Relaxed surfaces of AgPt4 (R-3m)

Miller indices refer to the conventional cell with roughly a = 2.8 Å, c = 35.0 Å. A slab's termination, or an adsorbate's site, needn't be the most stable one. Unless it was free, the lattice is the bulk crystal's, which may come from another functional.

A (0001) slab (AgPt4), relaxed in RPBE with the first atom held:
5
Lattice="2.8152 0 0 -1.4076 2.438 0 0 0 23.8325" pbc="T T F"
Pt 0 1.625 11.969
Ag 0 0 7.196
Pt 1.408 0.813 9.629
Pt 0 0 14.275
Pt 1.408 0.813 16.612

A (0001) slab with H added as an adsorbate (Ag4HPt16), relaxed in RPBE with the first 12 atoms held:
21
Lattice="5.6304 0 0 -2.8152 4.876 0 0 0 23.8325" pbc="T T F"
Ag 0 0 5.946
Ag 2.815 0 5.946
Ag -1.408 2.438 5.946
Ag 1.408 2.438 5.946
Pt 1.408 0.813 8.379
Pt 4.223 0.813 8.379
Pt 0 3.251 8.379
Pt 2.815 3.251 8.379
Pt 0 1.625 10.719
Pt 2.815 1.625 10.719
Pt -1.408 4.063 10.719
Pt 1.408 4.063 10.719
Pt 0.007 0.004 13.042
Pt 2.808 0.004 13.042
Pt -1.408 2.438 13.025
Pt 1.408 2.43 13.042
Pt 4.223 0.811 15.355
Pt 0.002 3.252 15.355
Pt 2.813 3.252 15.355
Pt 1.408 0.813 15.493
H 1.408 0.813 17.046

A (0001) slab with H added as an adsorbate (Ag4HPt16), relaxed in RPBE with the first 12 atoms held:
21
Lattice="5.6304 0 0 -2.8152 4.876 0 0 0 23.8325" pbc="T T F"
Ag 0 0 5.946
Ag 2.815 0 5.946
Ag -1.408 2.438 5.946
Ag 1.408 2.438 5.946
Pt 1.408 0.813 8.379
Pt 4.223 0.813 8.379
Pt 0 3.251 8.379
Pt 2.815 3.251 8.379
Pt 0 1.625 10.719
Pt 2.815 1.625 10.719
Pt -1.408 4.063 10.719
Pt 1.408 4.063 10.719
Pt 0 0.004 13.03
Pt -1.404 2.436 13.03
Pt 1.404 2.436 13.03
Pt 2.815 0 13.055
Pt 2.815 3.251 15.342
Pt 1.434 0.797 15.415
Pt 4.196 0.797 15.415
Pt 0 3.281 15.415
H 0 1.625 16.279

A (0001) slab with H added as an adsorbate (Ag4HPt16), relaxed in RPBE with the first 12 atoms held:
21
Lattice="5.6304 0 0 -2.8152 4.876 0 0 0 23.8325" pbc="T T F"
Ag 0 0 5.946
Ag 2.815 0 5.946
Ag -1.408 2.438 5.946
Ag 1.408 2.438 5.946
Pt 1.408 0.813 8.379
Pt 4.223 0.813 8.379
Pt 0 3.251 8.379
Pt 2.815 3.251 8.379
Pt 0 1.625 10.719
Pt 2.815 1.625 10.719
Pt -1.408 4.063 10.719
Pt 1.408 4.063 10.719
Pt 0 0 13.038
Pt 2.815 0.004 13.033
Pt 1.411 2.436 13.033
Pt 4.219 2.436 13.033
Pt 0 3.251 15.329
Pt 1.431 0.826 15.422
Pt 4.199 0.826 15.422
Pt 2.815 3.223 15.422
H 0 0 16.289

A (0001) slab with CO added as an adsorbate (Ag4COPt16), relaxed in RPBE with the first 12 atoms held:
22
Lattice="5.6304 0 0 -2.8152 4.876 0 0 0 23.8325" pbc="T T F"
Ag 0 0 5.946
Ag 2.815 0 5.946
Ag -1.408 2.438 5.946
Ag 1.408 2.438 5.946
Pt 1.408 0.813 8.379
Pt 4.223 0.813 8.379
Pt 0 3.251 8.379
Pt 2.815 3.251 8.379
Pt 0 1.625 10.719
Pt 2.815 1.625 10.719
Pt -1.408 4.063 10.719
Pt 1.408 4.063 10.719
Pt 4.213 2.44 13.027
Pt -0.012 4.869 13.026
Pt 2.812 4.867 13.027
Pt 1.363 2.412 13.112
Pt 4.243 0.824 15.313
Pt 2.768 3.224 15.332
Pt 1.402 0.803 15.542
Pt -0.012 3.251 15.542
C -0.783 4.424 17.008
O -0.817 4.404 18.186

A (0001) slab with CO added as an adsorbate (Ag4COPt16), relaxed in RPBE with the first 12 atoms held:
22
Lattice="5.6304 0 0 -2.8152 4.876 0 0 0 23.8325" pbc="T T F"
Ag 0 0 5.946
Ag 2.815 0 5.946
Ag -1.408 2.438 5.946
Ag 1.408 2.438 5.946
Pt 1.408 0.813 8.379
Pt 4.223 0.813 8.379
Pt 0 3.251 8.379
Pt 2.815 3.251 8.379
Pt 0 1.625 10.719
Pt 2.815 1.625 10.719
Pt -1.408 4.063 10.719
Pt 1.408 4.063 10.719
Pt 0 4.874 13.034
Pt 0 0.01 13.051
Pt -1.397 2.429 13.051
Pt 1.397 2.43 13.05
Pt 2.815 3.246 15.299
Pt 1.399 0.814 15.476
Pt 4.232 0.814 15.479
Pt 0 3.236 15.477
C 0.003 4.872 16.826
O -0.001 4.871 18.016

A (0001) slab with CO added as an adsorbate (Ag4COPt16), relaxed in RPBE with the first 12 atoms held:
22
Lattice="5.6304 0 0 -2.8152 4.876 0 0 0 23.8325" pbc="T T F"
Ag 0 0 5.946
Ag 2.815 0 5.946
Ag -1.408 2.438 5.946
Ag 1.408 2.438 5.946
Pt 1.408 0.813 8.379
Pt 4.223 0.813 8.379
Pt 0 3.251 8.379
Pt 2.815 3.251 8.379
Pt 0 1.625 10.719
Pt 2.815 1.625 10.719
Pt -1.408 4.063 10.719
Pt 1.408 4.063 10.719
Pt 0 0.006 13.031
Pt -1.4 2.432 13.031
Pt 1.4 2.432 13.031
Pt 0 4.874 13.104
Pt 2.815 3.246 15.311
Pt 1.421 0.801 15.482
Pt 4.209 0.801 15.482
Pt 0 3.262 15.481
C 0 1.621 16.837
O 0 1.622 18.027

A (0001) slab with CO added as an adsorbate (Ag4COPt16), relaxed in RPBE with the first 12 atoms held:
22
Lattice="5.6304 0 0 -2.8152 4.876 0 0 0 23.8325" pbc="T T F"
Ag 0 0 5.946
Ag 2.815 0 5.946
Ag -1.408 2.438 5.946
Ag 1.408 2.438 5.946
Pt 1.408 0.813 8.379
Pt 4.223 0.813 8.379
Pt 0 3.251 8.379
Pt 2.815 3.251 8.379
Pt 0 1.625 10.719
Pt 2.815 1.625 10.719
Pt -1.408 4.063 10.719
Pt 1.408 4.063 10.719
Pt 1.408 2.417 13.05
Pt 4.223 2.435 13.008
Pt 0.016 0.006 13.05
Pt 2.799 0.006 13.05
Pt 4.223 0.808 15.321
Pt 0 3.245 15.321
Pt 2.815 3.245 15.321
Pt 1.408 0.806 15.58
C 1.408 0.798 17.428
O 1.408 0.793 18.583
